Relaxed structures from a DFT study of B on Si's site next to Pt on Si's site in Si (Fd-3m)

They can include metastable forms, forms that only their symmetry keeps from distorting, and reference structures, such as a clean host or a free molecule. Many lattices were held, and may come from another functional. Learned potentials proposed many of the starting structures, and made any amorphous part.

A supercell with the defect (1 B, 1 Pt and 62 Si atoms, charge -1), relaxed in r2SCAN:
64
Lattice="10.8884 0 0 0 0 10.8885 0 -10.8885 0" pbc="T T T"
Si 5.98 -10.409 0.543
Si 8.806 -2.017 0.649
Si 3.446 -1.921 0.636
Si 0.676 -10.206 0.686
Si 3.403 -7.491 0.681
Si 8.795 -7.518 0.661
Si 0.677 -4.756 0.676
Si 6.113 -4.717 0.655
Si 4.767 -8.889 2.001
Si 10.191 -8.837 2.033
Si 2.037 -6.122 2.046
Si 7.469 -6.108 2.01
Si 4.739 -3.365 2.017
Si 10.19 -3.398 2.028
Si 7.441 -0.675 2.015
Si 2.032 -0.682 2.051
Si 3.398 -10.207 3.406
Si 8.826 -10.205 3.386
Si 0.678 -7.489 3.406
Si 6.132 -7.488 3.384
Si 3.407 -4.755 3.405
Si 8.837 -4.771 3.391
Si 6.12 -2.054 3.404
Si 0.681 -2.025 3.402
Si 10.221 -0.668 4.748
Si 2.049 -8.841 4.779
Si 7.482 -8.842 4.759
Si 4.762 -6.119 4.794
Si 10.209 -6.122 4.763
Si 2.054 -3.399 4.782
Si 7.495 -3.4 4.765
Si 4.78 -0.668 4.767
Si 0.697 -10.21 6.144
Si 6.169 -10.235 6.142
Si 8.849 -7.488 6.123
Si 0.692 -4.772 6.136
Si 8.879 -2.025 6.092
Si 3.423 -7.521 6.175
Si 6.132 -4.709 6.183
Si 3.435 -2.017 6.165
Si 4.77 -8.935 7.54
Si 10.215 -8.844 7.488
Si 2.073 -6.112 7.501
Si 7.479 -6.132 7.493
Si 10.207 -3.398 7.475
Si 7.497 -0.774 7.476
Si 2.068 -0.677 7.531
Si 4.848 -3.274 7.632
Si 8.833 -10.233 8.802
Si 0.699 -7.49 8.84
Si 8.789 -4.708 8.839
Si 6.118 -7.514 8.856
Si 3.428 -4.719 8.856
Si 0.679 -2.054 8.852
Si 3.54 -10.407 8.992
Pt 5.947 -1.711 9.025
Si 7.339 -3.274 10.124
Si 2.082 -8.889 10.206
Si 7.433 -8.936 10.203
Si 4.764 -6.119 10.207
Si 10.177 -6.118 10.208
Si 2.066 -3.367 10.231
Si 10.204 -0.667 10.192
B 4.607 -0.775 10.364

A supercell with the defect (1 B, 1 Pt and 62 Si atoms, charge -1), relaxed in HSE06:
64
Lattice="10.8884 0 0 0 0 10.8885 0 -10.8885 0" pbc="T T T"
Si 5.979 -10.415 0.54
Si 8.802 -2.015 0.645
Si 3.437 -1.925 0.645
Si 0.676 -10.206 0.686
Si 3.402 -7.492 0.682
Si 8.794 -7.52 0.659
Si 0.675 -4.758 0.677
Si 6.111 -4.716 0.654
Si 4.769 -8.891 1.998
Si 10.192 -8.836 2.031
Si 2.038 -6.123 2.046
Si 7.469 -6.107 2.007
Si 4.737 -3.365 2.019
Si 10.187 -3.397 2.025
Si 7.441 -0.675 2.015
Si 2.029 -0.681 2.055
Si 3.398 -10.207 3.407
Si 8.827 -10.205 3.384
Si 0.677 -7.49 3.406
Si 6.13 -7.487 3.383
Si 3.406 -4.757 3.408
Si 8.837 -4.772 3.39
Si 6.12 -2.054 3.405
Si 0.68 -2.029 3.403
Si 10.224 -0.666 4.745
Si 2.051 -8.839 4.779
Si 7.483 -8.84 4.756
Si 4.764 -6.117 4.797
Si 10.21 -6.121 4.761
Si 2.057 -3.399 4.785
Si 7.497 -3.401 4.764
Si 4.782 -0.666 4.768
Si 0.698 -10.209 6.144
Si 6.173 -10.234 6.14
Si 8.85 -7.487 6.122
Si 0.694 -4.774 6.136
Si 8.884 -2.03 6.086
Si 3.424 -7.522 6.176
Si 6.134 -4.707 6.188
Si 3.438 -2.015 6.169
Si 4.771 -8.938 7.54
Si 10.217 -8.842 7.486
Si 2.076 -6.111 7.502
Si 7.48 -6.133 7.493
Si 10.208 -3.4 7.474
Si 7.506 -0.776 7.468
Si 2.067 -0.678 7.531
Si 4.853 -3.269 7.638
Si 8.834 -10.232 8.799
Si 0.7 -7.489 8.842
Si 8.784 -4.705 8.837
Si 6.117 -7.515 8.856
Si 3.429 -4.718 8.859
Si 0.677 -2.055 8.853
Si 3.542 -10.414 8.992
Pt 5.941 -1.688 9.029
Si 7.333 -3.268 10.117
Si 2.085 -8.892 10.205
Si 7.432 -8.939 10.201
Si 4.764 -6.12 10.207
Si 10.174 -6.117 10.207
Si 2.064 -3.368 10.233
Si 10.203 -0.665 10.19
B 4.598 -0.784 10.372

A supercell with the defect (1 B, 1 Pt and 62 Si atoms, charge -1), relaxed in PBEsol:
64
Lattice="10.8884 0 0 0 0 10.8885 0 -10.8885 0" pbc="T T T"
Si 5.975 -10.422 0.53
Si 6.118 -4.714 0.65
Si 8.804 -2.017 0.645
Si 3.449 -1.919 0.634
Si 0.679 -10.205 0.684
Si 3.405 -7.49 0.679
Si 8.792 -7.52 0.66
Si 0.678 -4.757 0.674
Si 4.774 -8.89 1.995
Si 10.191 -8.837 2.032
Si 2.037 -6.123 2.046
Si 7.469 -6.106 2.008
Si 4.739 -3.365 2.014
Si 10.19 -3.397 2.027
Si 7.438 -0.675 2.014
Si 2.032 -0.683 2.052
Si 3.401 -10.205 3.403
Si 8.825 -10.205 3.385
Si 0.678 -7.491 3.406
Si 6.135 -7.487 3.382
Si 3.408 -4.756 3.404
Si 8.838 -4.77 3.39
Si 6.12 -2.057 3.404
Si 0.679 -2.023 3.404
Si 2.05 -8.842 4.78
Si 7.481 -8.842 4.758
Si 4.761 -6.121 4.795
Si 10.208 -6.122 4.762
Si 2.054 -3.399 4.782
Si 7.495 -3.401 4.768
Si 4.783 -0.666 4.767
Si 10.218 -0.666 4.75
Si 0.697 -10.211 6.146
Si 6.172 -10.235 6.144
Si 8.849 -7.489 6.123
Si 0.692 -4.773 6.135
Si 8.874 -2.022 6.097
Si 3.424 -7.524 6.178
Si 6.128 -4.706 6.187
Si 3.438 -2.017 6.166
Si 4.769 -8.941 7.543
Si 10.215 -8.843 7.488
Si 2.075 -6.111 7.501
Si 7.478 -6.133 7.494
Si 10.205 -3.399 7.476
Si 7.484 -0.777 7.49
Si 2.07 -0.678 7.535
Si 4.854 -3.264 7.642
Si 8.83 -10.233 8.799
Si 0.701 -7.49 8.837
Si 3.432 -4.716 8.849
Si 8.784 -4.704 8.841
Si 6.118 -7.517 8.857
Si 0.68 -2.058 8.854
Si 3.552 -10.421 8.998
Pt 5.937 -1.694 9.034
Si 7.329 -3.264 10.116
Si 2.087 -8.891 10.201
Si 7.431 -8.941 10.205
Si 4.766 -6.117 10.204
Si 10.175 -6.12 10.208
Si 2.071 -3.368 10.232
Si 10.204 -0.666 10.189
B 4.605 -0.771 10.366

A supercell with the defect (1 B, 1 Pt and 62 Si atoms, charge -1), relaxed in RPBE:
64
Lattice="10.8884 0 0 0 0 10.8885 0 -10.8885 0" pbc="T T T"
Si 5.973 -10.412 0.539
Si 8.807 -2.017 0.648
Si 3.445 -1.92 0.637
Si 0.678 -10.206 0.685
Si 3.404 -7.49 0.681
Si 8.794 -7.52 0.658
Si 0.678 -4.756 0.674
Si 6.116 -4.716 0.653
Si 4.772 -8.888 2
Si 10.191 -8.837 2.032
Si 2.037 -6.122 2.046
Si 7.469 -6.108 2.008
Si 4.738 -3.365 2.015
Si 10.191 -3.397 2.027
Si 7.439 -0.674 2.014
Si 2.03 -0.684 2.054
Si 3.4 -10.206 3.404
Si 8.825 -10.205 3.385
Si 0.678 -7.49 3.406
Si 6.133 -7.487 3.383
Si 3.408 -4.755 3.405
Si 8.838 -4.771 3.389
Si 6.12 -2.055 3.404
Si 0.679 -2.026 3.404
Si 10.221 -0.665 4.748
Si 2.05 -8.841 4.78
Si 7.48 -8.842 4.758
Si 4.762 -6.121 4.794
Si 10.209 -6.122 4.762
Si 2.054 -3.399 4.782
Si 7.496 -3.401 4.765
Si 4.782 -0.666 4.767
Si 0.698 -10.21 6.146
Si 6.172 -10.235 6.144
Si 8.849 -7.489 6.122
Si 0.694 -4.774 6.135
Si 8.88 -2.026 6.091
Si 3.425 -7.524 6.176
Si 6.131 -4.711 6.182
Si 3.436 -2.017 6.164
Si 4.768 -8.94 7.543
Si 10.215 -8.843 7.488
Si 2.076 -6.113 7.501
Si 7.478 -6.134 7.494
Si 10.207 -3.4 7.475
Si 7.497 -0.776 7.478
Si 2.069 -0.677 7.534
Si 4.848 -3.277 7.627
Si 8.831 -10.233 8.8
Si 0.7 -7.489 8.839
Si 8.789 -4.708 8.839
Si 6.118 -7.516 8.856
Si 3.43 -4.719 8.853
Si 0.679 -2.056 8.853
Si 3.542 -10.411 8.999
Pt 5.938 -1.698 9.033
Si 7.344 -3.275 10.123
Si 2.083 -8.888 10.203
Si 7.431 -8.94 10.205
Si 4.766 -6.119 10.206
Si 10.176 -6.12 10.208
Si 2.069 -3.367 10.232
Si 10.204 -0.665 10.191
B 4.595 -0.757 10.374
